Relaxed structures: Sr2Ag2ZrSe4S

In Sr2Ag2ZrSe4S, every Sr atom was replaced by Ca or Ba. Each began in the structure of Sr2Ag2ZrSe4S, and the atoms and the lattice relaxed within its symmetry.

Sr2Ag2ZrSe4S (Cm), relaxed in MS0 (VASP):
{"group": "Cm", "cell": {"a": 13.326, "b": 4.024, "c": 10.644, "beta": 118.98}, "sites": [["Ag", "2a", 0.1591, 0.5, 0.4246], ["Ag", "2a", 0.3378, 0, 0.5722], ["S", "2a", 0.1063, 0.5, 0.9471], ["Se", "2a", 0.0013, 0.5, 0.5027], ["Se", "2a", 0.17, 0, 0.2714], ["Se", "2a", 0.3315, 0.5, 0.7281], ["Se", "2a", 0.3883, 0, 0.0524], ["Sr", "2a", 0.152, 0, 0.7444], ["Sr", "2a", 0.3487, 0.5, 0.2594], ["Zr", "2a", 0.005, 0, 0.9978]]}

Ca2Ag2ZrSe4S (Cm), relaxed in PBEsol (VASP):
{"group": "Cm", "cell": {"a": 12.871, "b": 3.843, "c": 10.185, "beta": 116.22}, "sites": [["Ag", "2a", 0.1262, 0.5, 0.3781], ["Ag", "2a", 0.3106, 0, 0.5486], ["Ca", "2a", 0.1595, 0, 0.7554], ["Ca", "2a", 0.3787, 0.5, 0.3011], ["S", "2a", 0.0987, 0.5, 0.9269], ["Se", "2a", 0.0123, 0.5, 0.5299], ["Se", "2a", 0.1936, 0, 0.2559], ["Se", "2a", 0.3265, 0.5, 0.7326], ["Se", "2a", 0.3932, 0, 0.0784], ["Zr", "2a", 0.0007, 0, 0.993]]}

Ca2Ag2ZrSe4S (Cm), relaxed in r2SCAN (VASP):
{"group": "Cm", "cell": {"a": 13.154, "b": 3.88, "c": 10.375, "beta": 117.06}, "sites": [["Ag", "2a", 0.1331, 0.5, 0.3882], ["Ag", "2a", 0.3169, 0, 0.5562], ["Ca", "2a", 0.1559, 0, 0.7509], ["Ca", "2a", 0.3732, 0.5, 0.2917], ["S", "2a", 0.0971, 0.5, 0.9253], ["Se", "2a", 0.009, 0.5, 0.5225], ["Se", "2a", 0.1923, 0, 0.2582], ["Se", "2a", 0.3233, 0.5, 0.7363], ["Se", "2a", 0.3966, 0, 0.0771], ["Zr", "2a", 0.0025, 0, 0.9936]]}

Ca2Ag2ZrSe4S (Cm), relaxed in MS0 (VASP):
{"group": "Cm", "cell": {"a": 13.14, "b": 3.892, "c": 10.356, "beta": 116.81}, "sites": [["Ag", "2a", 0.1395, 0.5, 0.3962], ["Ag", "2a", 0.3188, 0, 0.5568], ["Ca", "2a", 0.1567, 0, 0.7502], ["Ca", "2a", 0.3718, 0.5, 0.2912], ["S", "2a", 0.0975, 0.5, 0.9267], ["Se", "2a", 0.0086, 0.5, 0.5206], ["Se", "2a", 0.1891, 0, 0.2602], ["Se", "2a", 0.3242, 0.5, 0.7335], ["Se", "2a", 0.3922, 0, 0.0716], ["Zr", "2a", 0.0017, 0, 0.9931]]}

Ba2Ag2ZrSe4S (Cm), relaxed in r2SCAN (VASP):
{"group": "Cm", "cell": {"a": 13.502, "b": 4.117, "c": 10.917, "beta": 119.39}, "sites": [["Ag", "2a", 0.1603, 0.5, 0.4287], ["Ag", "2a", 0.3412, 0, 0.5733], ["Ba", "2a", 0.154, 0, 0.7462], ["Ba", "2a", 0.3486, 0.5, 0.2532], ["S", "2a", 0.3953, 0, 0.0456], ["Se", "2a", 0.1085, 0.5, 0.9521], ["Se", "2a", 0.1579, 0, 0.2729], ["Se", "2a", 0.3396, 0.5, 0.7273], ["Se", "2a", 0.4991, 0, 0.499], ["Zr", "2a", 0.4953, 0.5, 0.0016]]}

Ba2Ag2ZrSe4S (Cm), relaxed in MS0 (VASP):
{"group": "Cm", "cell": {"a": 13.528, "b": 4.122, "c": 10.869, "beta": 119.25}, "sites": [["Ag", "2a", 0.1604, 0.5, 0.429], ["Ag", "2a", 0.3398, 0, 0.5708], ["Ba", "2a", 0.1518, 0, 0.7445], ["Ba", "2a", 0.3451, 0.5, 0.2548], ["S", "2a", 0.1048, 0.5, 0.9552], ["Se", "2a", 0.0007, 0.5, 0.5004], ["Se", "2a", 0.1594, 0, 0.2749], ["Se", "2a", 0.3425, 0.5, 0.7249], ["Se", "2a", 0.3906, 0, 0.0467], ["Zr", "2a", 0.005, 0, 0.9988]]}

Ca2Ag2ZrSe4S (Cm), held on the lattice of Sr2Ag2ZrSe4S, relaxed in HSE06 (VASP):
{"group": "Cm", "cell": {"a": 13.445, "b": 4.005, "c": 10.668, "beta": 119.77}, "sites": [["Ag", "2a", 0.1279, 0.5, 0.3827], ["Ag", "2a", 0.3301, 0, 0.5696], ["Ca", "2a", 0.1598, 0, 0.7494], ["Ca", "2a", 0.3631, 0.5, 0.2811], ["S", "2a", 0.0966, 0.5, 0.9356], ["Se", "2a", 0.0085, 0.5, 0.5166], ["Se", "2a", 0.1907, 0, 0.2663], ["Se", "2a", 0.3224, 0.5, 0.7342], ["Se", "2a", 0.3964, 0, 0.069], ["Zr", "2a", 0.0046, 0, 0.9955]]}

Ca2Ag2ZrSe4S (Cm), held on the lattice of Sr2Ag2ZrSe4S, relaxed in PBEsol (VASP):
{"group": "Cm", "cell": {"a": 13.072, "b": 3.976, "c": 10.53, "beta": 118.8}, "sites": [["Ag", "2a", 0.1361, 0.5, 0.3916], ["Ag", "2a", 0.3193, 0, 0.5598], ["Ca", "2a", 0.1584, 0, 0.7521], ["Ca", "2a", 0.3684, 0.5, 0.2855], ["S", "2a", 0.0995, 0.5, 0.9349], ["Se", "2a", 0.009, 0.5, 0.5198], ["Se", "2a", 0.1893, 0, 0.2649], ["Se", "2a", 0.3247, 0.5, 0.7297], ["Se", "2a", 0.3926, 0, 0.0682], ["Zr", "2a", 0.0029, 0, 0.9935]]}

Ca2Ag2ZrSe4S (Cm), held on the lattice of Sr2Ag2ZrSe4S, relaxed in r2SCAN (VASP):
{"group": "Cm", "cell": {"a": 13.337, "b": 4.014, "c": 10.675, "beta": 119.23}, "sites": [["Ag", "2a", 0.1746, 0.5, 0.434], ["Ag", "2a", 0.3603, 0, 0.6034], ["Ca", "2a", 0.1362, 0, 0.7206], ["Ca", "2a", 0.343, 0.5, 0.2508], ["S", "2a", 0.4024, 0, 0.0668], ["Se", "2a", 0.1051, 0.5, 0.9317], ["Se", "2a", 0.1777, 0, 0.2669], ["Se", "2a", 0.3114, 0.5, 0.7352], ["Se", "2a", 0.4931, 0, 0.4852], ["Zr", "2a", 0.4962, 0.5, 0.0055]]}

Ca2Ag2ZrSe4S (Cm), held on the lattice of Sr2Ag2ZrSe4S, relaxed in MS0 (VASP):
{"group": "Cm", "cell": {"a": 13.328, "b": 4.023, "c": 10.645, "beta": 118.98}, "sites": [["Ag", "2a", 0.146, 0.5, 0.4047], ["Ag", "2a", 0.3273, 0, 0.5671], ["Ca", "2a", 0.1571, 0, 0.7475], ["Ca", "2a", 0.3618, 0.5, 0.2774], ["S", "2a", 0.0987, 0.5, 0.9354], ["Se", "2a", 0.0058, 0.5, 0.5124], ["Se", "2a", 0.1854, 0, 0.2669], ["Se", "2a", 0.3231, 0.5, 0.7309], ["Se", "2a", 0.3908, 0, 0.0628], ["Zr", "2a", 0.0038, 0, 0.9948]]}
